Relaxed structures from a DFT study of Zr at the Σ5 (210)[001] symmetric tilt grain boundary in bcc Mo

They can include metastable forms and reference structures, such as a clean host or a free molecule. Learned potentials proposed many of the starting structures, and made any amorphous part.

A periodic cell (145 Mo and 1 Zr atoms), relaxed in r2SCAN with the first 21 atoms held:
146
Lattice="12.6031 0 0 0 7.0453 0 0 0 26.1918" pbc="T T T"
Mo 9.452 1.679 0
Mo 4.401 1.765 0.131
Mo 6.965 1.769 0.29
Mo 2.405 4.184 1.033
Mo 5.536 4.225 1.046
Mo 8.645 4.182 1.039
Mo 11.814 4.15 1.012
Mo 0.781 6.439 1.406
Mo 10.29 6.401 1.434
Mo 7.126 6.347 1.508
Mo 3.927 6.376 1.476
Mo 11.779 6.347 24.684
Mo 2.375 6.376 24.716
Mo 5.52 6.439 24.786
Mo 8.614 6.401 24.758
Mo 0.765 4.225 25.146
Mo 3.897 4.184 25.158
Mo 7.091 4.15 25.18
Mo 10.26 4.182 25.152
Mo 11.94 1.769 25.902
Mo 1.901 1.765 26.061
Mo 11.82 1.423 2.279
Mo 2.426 1.411 2.369
Mo 8.667 1.395 2.449
Mo 5.533 1.39 2.479
Mo 0.813 3.53 3.031
Mo 10.247 3.53 3.042
Mo 3.975 3.538 3.061
Mo 7.098 3.53 3.078
Mo 2.373 5.669 3.702
Mo 5.53 5.658 3.726
Mo 8.692 5.66 3.721
Mo 11.839 5.673 3.671
Mo 0.8 0.7 4.409
Mo 3.944 0.699 4.434
Mo 7.111 0.696 4.448
Mo 10.274 0.695 4.425
Mo 2.371 2.838 5.14
Mo 11.834 2.84 5.127
Mo 5.527 2.844 5.171
Mo 8.69 2.836 5.162
Mo 0.8 4.94 5.815
Mo 3.946 4.947 5.832
Mo 7.112 4.947 5.841
Mo 10.267 4.939 5.821
Mo 2.359 0.009 6.544
Mo 5.525 0.01 6.545
Mo 11.836 0.007 6.531
Mo 8.704 0.008 6.555
Mo 0.799 2.12 7.236
Mo 3.944 2.113 7.25
Mo 10.265 2.119 7.24
Mo 7.111 2.112 7.251
Mo 2.378 4.227 7.929
Mo 5.529 4.224 7.919
Mo 8.685 4.226 7.932
Mo 11.835 4.229 7.961
Mo 0.814 6.366 8.641
Mo 3.954 6.36 8.647
Mo 7.102 6.362 8.646
Mo 10.25 6.368 8.642
Mo 2.371 1.407 9.374
Mo 5.526 1.409 9.366
Mo 8.684 1.411 9.375
Mo 11.832 1.382 9.39
Mo 0.833 3.49 10.016
Mo 3.973 3.526 10.022
Mo 7.079 3.532 10.018
Mo 10.219 3.498 10.018
Mo 5.526 5.669 10.619
Mo 2.428 5.666 10.699
Mo 8.646 5.671 10.672
Zr 11.84 5.65 10.901
Mo 3.943 0.689 11.617
Mo 7.091 0.705 11.604
Mo 0.852 0.734 11.69
Mo 10.197 0.737 11.673
Mo 5.525 2.846 12.062
Mo 11.806 2.842 12.074
Mo 2.413 2.87 12.061
Mo 8.623 2.865 12.063
Mo 4.302 5.318 12.941
Mo 6.887 5.314 12.86
Mo 9.366 5.308 13.146
Mo 1.814 5.282 13.191
Mo 11.869 5.155 13.549
Mo 3.911 2.893 14.137
Mo 7.091 2.914 14.131
Mo 0.768 2.808 14.155
Mo 10.25 2.821 14.157
Mo 5.513 0.613 14.526
Mo 2.392 0.672 14.557
Mo 8.61 0.662 14.552
Mo 11.788 0.701 14.579
Mo 7.104 5.639 15.417
Mo 3.88 5.643 15.46
Mo 0.783 5.665 15.581
Mo 10.225 5.661 15.573
Mo 2.333 3.514 16.167
Mo 5.496 3.524 16.152
Mo 8.662 3.518 16.164
Mo 11.805 3.508 16.201
Mo 0.774 1.394 16.828
Mo 3.931 1.386 16.802
Mo 7.068 1.385 16.793
Mo 10.217 1.391 16.83
Mo 2.365 6.356 17.541
Mo 5.502 6.353 17.526
Mo 8.63 6.356 17.543
Mo 11.798 6.357 17.556
Mo 3.932 4.217 18.249
Mo 7.07 4.217 18.249
Mo 0.778 4.212 18.273
Mo 10.217 4.215 18.274
Mo 2.357 2.108 18.939
Mo 5.5 2.112 18.938
Mo 8.637 2.11 18.941
Mo 11.795 2.103 18.952
Mo 3.937 0.003 19.648
Mo 0.782 0.003 19.65
Mo 7.064 0.004 19.656
Mo 10.204 0.002 19.656
Mo 2.359 4.942 20.36
Mo 5.501 4.939 20.368
Mo 8.637 4.939 20.369
Mo 11.796 4.944 20.355
Mo 0.774 2.836 21.024
Mo 3.928 2.834 21.048
Mo 10.212 2.834 21.038
Mo 7.066 2.835 21.066
Mo 11.794 0.692 21.745
Mo 2.358 0.696 21.755
Mo 5.5 0.699 21.779
Mo 8.63 0.695 21.769
Mo 0.775 5.655 22.468
Mo 3.928 5.667 22.491
Mo 7.066 5.673 22.518
Mo 10.214 5.656 22.48
Mo 2.332 3.534 23.13
Mo 8.659 3.53 23.148
Mo 11.811 3.525 23.114
Mo 5.492 3.532 23.156
Mo 0.769 1.385 23.718
Mo 10.235 1.396 23.745
Mo 3.876 1.408 23.823
Mo 7.079 1.423 23.915

A slab (145 Mo and 1 Zr atoms), relaxed in r2SCAN with the first 21 atoms held:
146
Lattice="12.6031 0 0 0 7.0453 0 0 0 38.36" pbc="T T F"
Mo 2.376 6.385 17.696
Mo 5.518 6.445 17.735
Mo 8.611 6.407 17.716
Mo 11.773 6.369 17.674
Mo 0.765 4.234 18.107
Mo 3.894 4.19 18.112
Mo 7.087 4.167 18.13
Mo 10.257 4.192 18.113
Mo 11.947 1.785 18.876
Mo 1.913 1.766 19.008
Mo 9.458 1.677 19.153
Mo 4.397 1.759 19.28
Mo 6.964 1.787 19.431
Mo 2.398 4.194 20.187
Mo 5.528 4.236 20.19
Mo 8.638 4.195 20.188
Mo 11.805 4.174 20.171
Mo 0.776 6.447 20.563
Mo 3.915 6.391 20.597
Mo 7.118 6.372 20.633
Mo 10.282 6.41 20.575
Mo 5.481 4.864 6.5
Mo 8.651 4.861 6.497
Mo 0.768 2.693 7.139
Mo 3.972 2.866 7.113
Mo 7.067 2.87 7.06
Mo 10.162 2.868 7.109
Mo 2.329 0.793 7.702
Mo 5.486 0.787 7.721
Mo 8.65 0.786 7.716
Mo 11.809 0.794 7.699
Mo 7.067 5.639 8.32
Mo 3.933 5.658 8.335
Mo 10.203 5.659 8.33
Mo 0.767 5.75 8.42
Mo 2.341 3.553 9.048
Mo 11.796 3.555 9.044
Mo 5.494 3.531 9.12
Mo 8.642 3.53 9.116
Mo 0.768 1.428 9.794
Mo 3.904 1.417 9.778
Mo 7.067 1.398 9.782
Mo 10.232 1.417 9.771
Mo 2.332 6.35 10.459
Mo 5.479 6.35 10.503
Mo 8.656 6.35 10.497
Mo 11.806 6.35 10.455
Mo 0.767 4.24 11.176
Mo 3.912 4.248 11.189
Mo 10.224 4.249 11.18
Mo 7.067 4.251 11.216
Mo 2.347 2.129 11.891
Mo 5.497 2.129 11.915
Mo 8.637 2.128 11.91
Mo 11.792 2.128 11.886
Mo 0.77 0.018 12.575
Mo 3.926 0.021 12.603
Mo 7.066 0.027 12.628
Mo 10.209 0.021 12.59
Mo 2.347 4.964 13.305
Mo 5.496 4.954 13.329
Mo 8.637 4.955 13.322
Mo 11.793 4.964 13.295
Mo 0.768 2.857 13.96
Mo 3.921 2.855 13.999
Mo 7.067 2.85 14.026
Mo 10.214 2.857 13.978
Mo 2.351 0.713 14.714
Mo 5.496 0.711 14.736
Mo 8.633 0.708 14.724
Mo 11.792 0.713 14.699
Mo 0.769 5.675 15.411
Mo 3.923 5.681 15.441
Mo 10.214 5.675 15.427
Mo 7.066 5.685 15.47
Mo 5.486 3.545 16.111
Mo 8.659 3.547 16.102
Mo 2.324 3.555 16.085
Mo 11.808 3.551 16.071
Mo 0.764 1.406 16.666
Mo 10.239 1.411 16.7
Mo 3.874 1.421 16.77
Mo 7.082 1.432 16.865
Mo 11.809 1.436 21.44
Mo 2.418 1.422 21.521
Mo 5.529 1.409 21.631
Mo 8.657 1.414 21.604
Mo 0.803 3.544 22.18
Mo 7.088 3.549 22.227
Mo 3.968 3.559 22.217
Mo 10.234 3.554 22.201
Mo 11.83 5.688 22.833
Mo 2.368 5.683 22.858
Mo 5.524 5.677 22.883
Mo 8.678 5.679 22.872
Mo 0.795 0.716 23.565
Mo 3.94 0.712 23.582
Mo 7.102 0.716 23.606
Mo 10.263 0.71 23.57
Mo 2.37 2.855 24.295
Mo 5.524 2.863 24.336
Mo 8.678 2.86 24.322
Mo 11.829 2.854 24.276
Mo 0.795 4.952 24.96
Mo 3.943 4.967 25
Mo 7.102 4.962 24.994
Mo 10.257 4.962 24.989
Mo 2.364 0.028 25.692
Mo 5.521 0.025 25.716
Mo 8.684 0.024 25.709
Mo 11.833 0.028 25.678
Mo 0.797 2.146 26.399
Mo 3.942 2.122 26.398
Mo 7.102 2.132 26.419
Mo 10.258 2.121 26.392
Mo 5.527 4.25 27.12
Mo 8.675 4.249 27.113
Mo 2.37 4.253 27.096
Mo 11.828 4.251 27.088
Mo 7.101 6.341 27.831
Mo 0.797 6.358 27.771
Mo 3.952 6.357 27.839
Mo 10.248 6.356 27.832
Mo 2.374 1.425 28.522
Mo 5.533 1.424 28.533
Mo 8.671 1.424 28.527
Mo 11.825 1.423 28.516
Mo 3.951 3.525 29.181
Mo 10.249 3.524 29.176
Mo 0.799 3.576 29.245
Mo 7.101 3.57 29.243
Mo 2.395 5.671 29.937
Mo 8.661 5.677 29.949
Mo 11.805 5.669 29.933
Mo 5.54 5.678 29.953
Mo 0.799 0.742 30.568
Mo 3.952 0.842 30.629
Mo 7.1 0.777 30.563
Mo 10.248 0.84 30.623
Mo 5.499 2.841 31.211
Mo 8.702 2.839 31.208
Mo 2.371 2.836 31.261
Mo 11.829 2.833 31.258
Mo 3.911 4.828 31.782
Mo 10.291 4.827 31.778
Zr 0.796 5.081 32.122

A slab (145 Mo and 1 Zr atoms), relaxed in r2SCAN with the first 21 atoms held:
146
Lattice="12.6031 0 0 0 7.0453 0 0 0 38.36" pbc="T T F"
Mo 2.376 6.385 17.696
Mo 5.518 6.445 17.735
Mo 8.611 6.407 17.716
Mo 11.773 6.369 17.674
Mo 0.765 4.234 18.107
Mo 3.894 4.19 18.112
Mo 7.087 4.167 18.13
Mo 10.257 4.192 18.113
Mo 11.947 1.785 18.876
Mo 1.913 1.766 19.008
Mo 9.458 1.677 19.153
Mo 4.397 1.759 19.28
Mo 6.964 1.787 19.431
Mo 2.398 4.194 20.187
Mo 5.528 4.236 20.19
Mo 8.638 4.195 20.188
Mo 11.805 4.174 20.171
Mo 0.776 6.447 20.563
Mo 3.915 6.391 20.597
Mo 7.118 6.372 20.633
Mo 10.282 6.41 20.575
Mo 5.478 4.849 6.497
Mo 8.654 4.848 6.493
Zr 0.768 2.966 6.88
Mo 7.067 2.865 7.048
Mo 3.978 2.836 7.136
Mo 10.155 2.838 7.132
Mo 2.374 0.733 7.723
Mo 11.762 0.735 7.72
Mo 5.514 0.775 7.707
Mo 8.62 0.775 7.702
Mo 7.067 5.632 8.322
Mo 3.922 5.676 8.315
Mo 10.214 5.678 8.31
Mo 0.767 5.751 8.412
Mo 5.503 3.513 9.122
Mo 8.632 3.512 9.117
Mo 2.357 3.571 9.081
Mo 11.78 3.573 9.076
Mo 0.767 1.463 9.725
Mo 3.902 1.403 9.782
Mo 7.067 1.397 9.784
Mo 10.234 1.404 9.775
Mo 5.476 6.343 10.498
Mo 8.659 6.343 10.493
Mo 2.331 6.36 10.477
Mo 11.806 6.361 10.472
Mo 3.904 4.249 11.179
Mo 7.067 4.247 11.215
Mo 0.767 4.251 11.177
Mo 10.233 4.25 11.17
Mo 2.345 2.127 11.893
Mo 5.497 2.122 11.919
Mo 8.637 2.12 11.914
Mo 11.793 2.127 11.887
Mo 0.77 0.029 12.565
Mo 3.925 0.018 12.6
Mo 7.065 0.026 12.623
Mo 10.209 0.017 12.587
Mo 2.345 4.962 13.306
Mo 5.496 4.951 13.334
Mo 8.637 4.952 13.327
Mo 11.794 4.962 13.296
Mo 7.067 2.846 14.024
Mo 0.768 2.86 13.957
Mo 3.919 2.854 13.991
Mo 10.216 2.856 13.971
Mo 2.351 0.712 14.714
Mo 5.497 0.709 14.74
Mo 8.632 0.706 14.728
Mo 11.792 0.711 14.699
Mo 0.769 5.678 15.408
Mo 3.925 5.68 15.44
Mo 10.213 5.674 15.426
Mo 7.065 5.681 15.465
Mo 5.487 3.542 16.117
Mo 8.659 3.544 16.108
Mo 2.324 3.555 16.085
Mo 11.808 3.551 16.071
Mo 0.764 1.407 16.666
Mo 10.24 1.412 16.698
Mo 3.874 1.421 16.767
Mo 7.083 1.428 16.859
Mo 11.807 1.437 21.445
Mo 2.417 1.424 21.524
Mo 5.529 1.411 21.633
Mo 8.655 1.416 21.606
Mo 0.802 3.545 22.18
Mo 3.968 3.559 22.212
Mo 7.088 3.552 22.226
Mo 10.234 3.554 22.196
Mo 11.829 5.689 22.836
Mo 2.368 5.685 22.859
Mo 5.521 5.679 22.888
Mo 8.68 5.681 22.877
Mo 0.795 0.714 23.564
Mo 3.939 0.715 23.582
Mo 7.102 0.717 23.604
Mo 10.263 0.712 23.569
Mo 2.37 2.859 24.297
Mo 5.522 2.866 24.341
Mo 8.679 2.862 24.327
Mo 11.828 2.857 24.28
Mo 0.795 4.951 24.96
Mo 3.942 4.967 24.992
Mo 7.101 4.965 24.993
Mo 10.257 4.962 24.982
Mo 2.364 0.032 25.696
Mo 5.521 0.03 25.722
Mo 8.683 0.028 25.715
Mo 11.832 0.033 25.681
Mo 0.797 2.139 26.388
Mo 3.942 2.128 26.401
Mo 7.101 2.136 26.418
Mo 10.257 2.127 26.395
Mo 2.371 4.258 27.1
Mo 5.529 4.259 27.125
Mo 8.672 4.257 27.119
Mo 11.826 4.257 27.093
Mo 0.796 6.352 27.772
Mo 3.958 6.356 27.829
Mo 7.101 6.35 27.824
Mo 10.241 6.355 27.822
Mo 2.376 1.413 28.537
Mo 5.535 1.43 28.536
Mo 8.666 1.429 28.531
Mo 11.822 1.412 28.532
Mo 0.798 3.537 29.183
Mo 3.951 3.532 29.198
Mo 10.248 3.531 29.193
Mo 7.1 3.574 29.247
Mo 2.379 5.661 29.973
Mo 5.527 5.704 29.958
Mo 8.673 5.703 29.954
Mo 11.82 5.659 29.969
Mo 0.798 0.776 30.573
Mo 3.968 0.81 30.611
Mo 7.1 0.772 30.575
Mo 10.231 0.809 30.605
Mo 5.474 2.879 31.193
Mo 8.726 2.877 31.191
Mo 2.351 2.89 31.273
Mo 11.846 2.887 31.27
Mo 3.909 4.899 31.802
Mo 10.29 4.899 31.798
Mo 0.795 4.782 31.855

A slab (145 Mo and 1 Zr atoms), relaxed in r2SCAN with the first 21 atoms held:
146
Lattice="12.6031 0 0 0 7.0453 0 0 0 38.36" pbc="T T F"
Mo 2.376 6.385 17.696
Mo 5.518 6.445 17.735
Mo 8.611 6.407 17.716
Mo 11.773 6.369 17.674
Mo 0.765 4.234 18.107
Mo 3.894 4.19 18.112
Mo 7.087 4.167 18.13
Mo 10.257 4.192 18.113
Mo 11.947 1.785 18.876
Mo 1.913 1.766 19.008
Mo 9.458 1.677 19.153
Mo 4.397 1.759 19.28
Mo 6.964 1.787 19.431
Mo 2.398 4.194 20.187
Mo 5.528 4.236 20.19
Mo 8.638 4.195 20.188
Mo 11.805 4.174 20.171
Mo 0.776 6.447 20.563
Mo 3.915 6.391 20.597
Mo 7.118 6.372 20.633
Mo 10.282 6.41 20.575
Mo 5.482 4.863 6.501
Mo 8.651 4.861 6.497
Mo 0.768 2.692 7.139
Mo 3.972 2.865 7.113
Mo 7.068 2.87 7.06
Mo 10.163 2.868 7.109
Mo 2.329 0.792 7.702
Mo 5.486 0.786 7.721
Mo 8.651 0.786 7.717
Mo 11.81 0.794 7.699
Mo 7.068 5.638 8.32
Mo 3.934 5.657 8.335
Mo 10.203 5.659 8.33
Mo 0.768 5.75 8.42
Mo 2.341 3.553 9.048
Mo 11.797 3.554 9.044
Mo 5.494 3.53 9.12
Mo 8.642 3.53 9.116
Mo 0.768 1.428 9.794
Mo 3.905 1.416 9.778
Mo 7.068 1.398 9.782
Mo 10.232 1.417 9.771
Mo 2.332 6.349 10.459
Mo 5.48 6.35 10.503
Mo 8.656 6.35 10.497
Mo 11.807 6.35 10.455
Mo 0.768 4.24 11.177
Mo 3.912 4.248 11.189
Mo 10.225 4.249 11.18
Mo 7.067 4.25 11.216
Mo 2.347 2.128 11.891
Mo 5.497 2.128 11.915
Mo 8.637 2.127 11.91
Mo 11.792 2.127 11.886
Mo 0.77 0.018 12.575
Mo 3.926 0.021 12.603
Mo 7.066 0.026 12.628
Mo 10.209 0.02 12.59
Mo 2.347 4.964 13.306
Mo 5.496 4.954 13.329
Mo 8.637 4.955 13.322
Mo 11.793 4.964 13.296
Mo 7.067 2.85 14.027
Mo 0.768 2.857 13.96
Mo 3.921 2.854 13.999
Mo 10.214 2.856 13.978
Mo 2.351 0.713 14.714
Mo 5.496 0.71 14.736
Mo 8.633 0.708 14.724
Mo 11.792 0.712 14.699
Mo 0.769 5.675 15.411
Mo 3.924 5.681 15.441
Mo 10.214 5.675 15.427
Mo 7.066 5.685 15.47
Mo 5.486 3.544 16.111
Mo 8.66 3.546 16.102
Mo 2.324 3.554 16.085
Mo 11.808 3.55 16.071
Mo 0.764 1.406 16.666
Mo 10.239 1.411 16.7
Mo 3.875 1.42 16.77
Mo 7.082 1.432 16.865
Mo 11.809 1.437 21.442
Mo 2.417 1.423 21.522
Mo 5.529 1.41 21.632
Mo 8.657 1.414 21.603
Mo 0.803 3.546 22.185
Mo 3.968 3.558 22.215
Mo 7.089 3.552 22.228
Mo 10.235 3.554 22.195
Mo 11.831 5.689 22.835
Mo 2.371 5.684 22.855
Mo 5.521 5.679 22.883
Mo 8.681 5.68 22.875
Mo 0.796 0.714 23.565
Mo 3.94 0.714 23.583
Mo 7.102 0.716 23.603
Mo 10.263 0.714 23.57
Mo 2.371 2.857 24.294
Mo 5.522 2.866 24.336
Mo 8.68 2.859 24.323
Mo 11.829 2.856 24.278
Mo 0.796 4.953 24.967
Mo 3.945 4.966 24.993
Mo 7.104 4.965 24.998
Mo 10.259 4.963 24.982
Mo 2.368 0.03 25.693
Mo 5.524 0.028 25.715
Mo 8.686 0.026 25.713
Mo 11.834 0.029 25.681
Mo 0.798 2.135 26.392
Mo 3.944 2.126 26.399
Mo 7.105 2.134 26.416
Mo 10.259 2.133 26.401
Mo 2.371 4.254 27.098
Mo 5.531 4.254 27.122
Mo 8.677 4.253 27.109
Mo 11.824 4.251 27.094
Mo 7.11 6.35 27.826
Mo 0.788 6.35 27.787
Mo 3.958 6.351 27.833
Mo 10.247 6.359 27.814
Mo 2.373 1.412 28.537
Mo 5.539 1.426 28.529
Mo 8.673 1.437 28.512
Mo 11.825 1.425 28.522
Mo 0.805 3.536 29.18
Mo 3.953 3.532 29.19
Mo 7.098 3.565 29.242
Mo 10.25 3.561 29.246
Mo 8.661 5.707 29.904
Mo 11.852 5.669 29.941
Mo 2.399 5.655 29.972
Mo 5.525 5.684 29.961
Mo 0.803 0.799 30.578
Mo 3.977 0.811 30.603
Mo 7.112 0.789 30.575
Mo 10.247 0.785 30.593
Mo 8.682 2.783 31.185
Mo 5.484 2.863 31.198
Mo 11.852 2.846 31.275
Mo 2.378 2.884 31.275
Mo 0.782 4.765 31.838
Mo 3.923 4.884 31.801
Zr 10.26 5.051 32.056

A slab (145 Mo and 1 Zr atoms), relaxed in r2SCAN with the first 21 atoms held:
146
Lattice="12.6031 0 0 0 7.0453 0 0 0 38.36" pbc="T T F"
Mo 2.376 6.385 17.696
Mo 5.518 6.445 17.735
Mo 8.611 6.407 17.716
Mo 11.773 6.369 17.674
Mo 0.765 4.234 18.107
Mo 3.894 4.19 18.112
Mo 7.087 4.167 18.13
Mo 10.257 4.192 18.113
Mo 11.947 1.785 18.876
Mo 1.913 1.766 19.008
Mo 9.458 1.677 19.153
Mo 4.397 1.759 19.28
Mo 6.964 1.787 19.431
Mo 2.398 4.194 20.187
Mo 5.528 4.236 20.19
Mo 8.638 4.195 20.188
Mo 11.805 4.174 20.171
Mo 0.776 6.447 20.563
Mo 3.915 6.391 20.597
Mo 7.118 6.372 20.633
Mo 10.282 6.41 20.575
Mo 5.482 4.858 6.502
Mo 8.651 4.856 6.497
Mo 0.767 2.688 7.14
Mo 3.972 2.86 7.114
Mo 7.067 2.865 7.061
Mo 10.162 2.863 7.11
Mo 2.329 0.787 7.703
Mo 5.486 0.782 7.722
Mo 8.65 0.781 7.717
Mo 11.809 0.789 7.7
Mo 7.067 5.634 8.321
Mo 3.933 5.653 8.336
Mo 10.202 5.654 8.331
Mo 0.767 5.745 8.421
Mo 2.341 3.549 9.049
Mo 11.796 3.55 9.045
Mo 5.493 3.526 9.121
Mo 8.642 3.525 9.117
Mo 0.767 1.424 9.795
Mo 3.904 1.412 9.778
Mo 7.067 1.394 9.783
Mo 10.232 1.413 9.772
Mo 2.331 6.346 10.46
Mo 5.479 6.346 10.504
Mo 8.656 6.346 10.498
Mo 11.806 6.346 10.456
Mo 0.767 4.237 11.177
Mo 3.911 4.245 11.19
Mo 7.067 4.247 11.217
Mo 10.224 4.245 11.181
Mo 2.347 2.125 11.891
Mo 5.497 2.125 11.915
Mo 8.637 2.124 11.911
Mo 11.792 2.124 11.886
Mo 0.77 0.015 12.575
Mo 3.926 0.018 12.604
Mo 7.065 0.023 12.629
Mo 10.208 0.017 12.591
Mo 2.346 4.961 13.306
Mo 5.496 4.951 13.329
Mo 8.637 4.952 13.323
Mo 11.792 4.961 13.296
Mo 7.067 2.848 14.027
Mo 0.768 2.855 13.96
Mo 3.921 2.852 13.999
Mo 10.214 2.854 13.979
Mo 2.351 0.711 14.714
Mo 5.496 0.708 14.737
Mo 8.633 0.706 14.725
Mo 11.792 0.71 14.699
Mo 0.769 5.673 15.411
Mo 3.923 5.679 15.441
Mo 10.214 5.673 15.427
Mo 7.065 5.683 15.47
Mo 5.485 3.543 16.111
Mo 8.66 3.545 16.103
Mo 11.808 3.549 16.071
Mo 2.324 3.554 16.086
Mo 0.764 1.405 16.666
Mo 10.239 1.41 16.701
Mo 3.874 1.42 16.771
Mo 7.082 1.431 16.866
Mo 11.81 1.435 21.436
Mo 2.417 1.422 21.517
Mo 5.529 1.408 21.633
Mo 8.657 1.413 21.605
Mo 0.802 3.545 22.183
Mo 7.088 3.55 22.229
Mo 3.968 3.556 22.211
Mo 10.234 3.551 22.195
Mo 11.829 5.689 22.829
Mo 2.369 5.684 22.854
Mo 5.522 5.675 22.889
Mo 8.679 5.675 22.878
Mo 0.795 0.712 23.559
Mo 3.942 0.714 23.588
Mo 7.101 0.713 23.606
Mo 10.259 0.711 23.576
Mo 2.37 2.853 24.287
Mo 5.525 2.857 24.343
Mo 8.676 2.853 24.329
Mo 11.828 2.852 24.269
Mo 0.795 4.952 24.956
Mo 3.945 4.96 24.99
Mo 7.101 4.961 25.003
Mo 10.254 4.955 24.98
Mo 2.366 0.027 25.687
Mo 5.525 0.024 25.726
Mo 8.679 0.022 25.719
Mo 11.829 0.027 25.672
Mo 0.796 2.137 26.379
Mo 3.949 2.126 26.41
Mo 7.101 2.129 26.428
Mo 10.25 2.125 26.404
Mo 5.535 4.248 27.115
Mo 8.667 4.247 27.108
Mo 2.375 4.252 27.088
Mo 11.823 4.25 27.081
Mo 0.796 6.356 27.763
Mo 3.951 6.353 27.813
Mo 10.248 6.351 27.806
Mo 7.1 6.364 27.874
Mo 2.366 1.405 28.525
Mo 5.519 1.43 28.545
Mo 8.681 1.429 28.54
Mo 11.832 1.404 28.52
Mo 0.798 3.539 29.17
Mo 3.945 3.541 29.195
Mo 10.254 3.541 29.189
Mo 7.1 3.524 29.272
Mo 8.727 5.649 29.908
Mo 5.473 5.651 29.912
Mo 2.364 5.658 29.958
Mo 11.835 5.656 29.954
Mo 0.798 0.78 30.569
Mo 3.956 0.818 30.589
Mo 10.243 0.817 30.584
Zr 7.103 0.657 30.958
Mo 5.422 2.954 31.228
Mo 8.779 2.954 31.225
Mo 2.34 2.883 31.257
Mo 11.859 2.882 31.256
Mo 3.899 4.934 31.796
Mo 10.3 4.937 31.794
Mo 0.795 4.78 31.854

A slab (146 Mo and 1 Zr atoms), relaxed in r2SCAN with the first 21 atoms held:
147
Lattice="12.6031 0 0 0 7.0453 0 0 0 38.36" pbc="T T F"
Mo 2.376 6.385 17.696
Mo 5.518 6.445 17.735
Mo 8.611 6.407 17.716
Mo 11.773 6.369 17.674
Mo 0.765 4.234 18.107
Mo 3.894 4.19 18.112
Mo 7.087 4.167 18.13
Mo 10.257 4.192 18.113
Mo 11.947 1.785 18.876
Mo 1.913 1.766 19.008
Mo 9.458 1.677 19.153
Mo 4.397 1.759 19.28
Mo 6.964 1.787 19.431
Mo 2.398 4.194 20.187
Mo 5.528 4.236 20.19
Mo 8.638 4.195 20.188
Mo 11.805 4.174 20.171
Mo 0.776 6.447 20.563
Mo 3.915 6.391 20.597
Mo 7.118 6.372 20.633
Mo 10.282 6.41 20.575
Zr 11.791 5.043 6.239
Mo 8.659 4.757 6.457
Mo 5.521 4.878 6.506
Mo 10.196 2.843 7.018
Mo 7.067 2.875 7.027
Mo 0.769 2.775 7.111
Mo 3.962 2.852 7.108
Mo 2.337 0.781 7.726
Mo 5.47 0.803 7.707
Mo 8.644 0.795 7.716
Mo 11.804 0.78 7.696
Mo 7.048 5.646 8.332
Mo 3.923 5.675 8.347
Mo 0.789 5.702 8.392
Mo 10.197 5.665 8.35
Mo 11.801 3.555 9.045
Mo 5.494 3.526 9.118
Mo 8.641 3.53 9.115
Mo 2.351 3.558 9.06
Mo 0.779 1.432 9.781
Mo 3.911 1.418 9.782
Mo 7.071 1.404 9.767
Mo 10.224 1.42 9.765
Mo 2.34 6.343 10.477
Mo 5.487 6.344 10.479
Mo 8.655 6.344 10.507
Mo 11.805 6.355 10.473
Mo 0.773 4.247 11.184
Mo 3.918 4.246 11.193
Mo 7.071 4.245 11.209
Mo 10.224 4.247 11.188
Mo 2.347 2.129 11.889
Mo 5.499 2.121 11.911
Mo 8.643 2.128 11.902
Mo 11.792 2.127 11.886
Mo 0.772 0.021 12.578
Mo 3.925 0.021 12.605
Mo 7.069 0.024 12.621
Mo 10.21 0.022 12.59
Mo 8.641 4.948 13.324
Mo 2.348 4.96 13.312
Mo 5.498 4.954 13.324
Mo 11.793 4.962 13.296
Mo 0.771 2.857 13.961
Mo 3.924 2.855 14
Mo 7.069 2.85 14.024
Mo 10.217 2.854 13.98
Mo 2.354 0.712 14.713
Mo 5.499 0.71 14.74
Mo 8.634 0.706 14.721
Mo 11.795 0.711 14.7
Mo 0.77 5.673 15.413
Mo 3.927 5.682 15.442
Mo 10.216 5.673 15.425
Mo 7.066 5.686 15.47
Mo 5.487 3.546 16.111
Mo 8.658 3.543 16.105
Mo 11.809 3.549 16.072
Mo 2.326 3.552 16.087
Mo 0.765 1.404 16.668
Mo 10.239 1.409 16.701
Mo 3.876 1.421 16.768
Mo 7.082 1.434 16.863
Mo 11.808 1.435 21.444
Mo 2.418 1.423 21.524
Mo 5.529 1.41 21.633
Mo 8.655 1.414 21.605
Mo 0.803 3.542 22.18
Mo 7.088 3.549 22.226
Mo 3.968 3.557 22.212
Mo 10.234 3.551 22.196
Mo 11.829 5.687 22.835
Mo 2.368 5.682 22.859
Mo 5.521 5.677 22.888
Mo 8.68 5.678 22.877
Mo 0.795 0.711 23.564
Mo 3.939 0.712 23.582
Mo 7.102 0.714 23.604
Mo 10.263 0.709 23.569
Mo 2.369 2.855 24.297
Mo 5.522 2.863 24.341
Mo 8.679 2.859 24.326
Mo 11.828 2.854 24.279
Mo 0.795 4.947 24.959
Mo 3.942 4.963 24.992
Mo 7.101 4.962 24.993
Mo 10.257 4.958 24.982
Mo 2.364 0.029 25.695
Mo 5.521 0.026 25.722
Mo 8.683 0.024 25.714
Mo 11.832 0.028 25.681
Mo 0.797 2.134 26.387
Mo 3.942 2.123 26.401
Mo 7.101 2.131 26.417
Mo 10.257 2.122 26.395
Mo 2.371 4.254 27.099
Mo 5.529 4.254 27.125
Mo 8.672 4.253 27.118
Mo 11.826 4.252 27.092
Mo 0.796 6.347 27.771
Mo 7.101 6.345 27.824
Mo 10.241 6.35 27.822
Mo 3.958 6.351 27.829
Mo 2.376 1.408 28.536
Mo 5.535 1.425 28.535
Mo 8.666 1.424 28.53
Mo 11.822 1.407 28.531
Mo 0.798 3.532 29.182
Mo 3.951 3.526 29.197
Mo 10.248 3.526 29.192
Mo 7.1 3.568 29.246
Mo 2.378 5.655 29.972
Mo 5.527 5.698 29.957
Mo 8.673 5.697 29.953
Mo 11.82 5.654 29.968
Mo 0.797 0.77 30.572
Mo 3.968 0.804 30.61
Mo 7.1 0.766 30.574
Mo 10.231 0.803 30.604
Mo 5.474 2.873 31.192
Mo 8.726 2.872 31.19
Mo 2.351 2.883 31.272
Mo 11.846 2.881 31.269
Mo 3.909 4.892 31.801
Mo 10.29 4.892 31.797
Mo 0.795 4.776 31.854
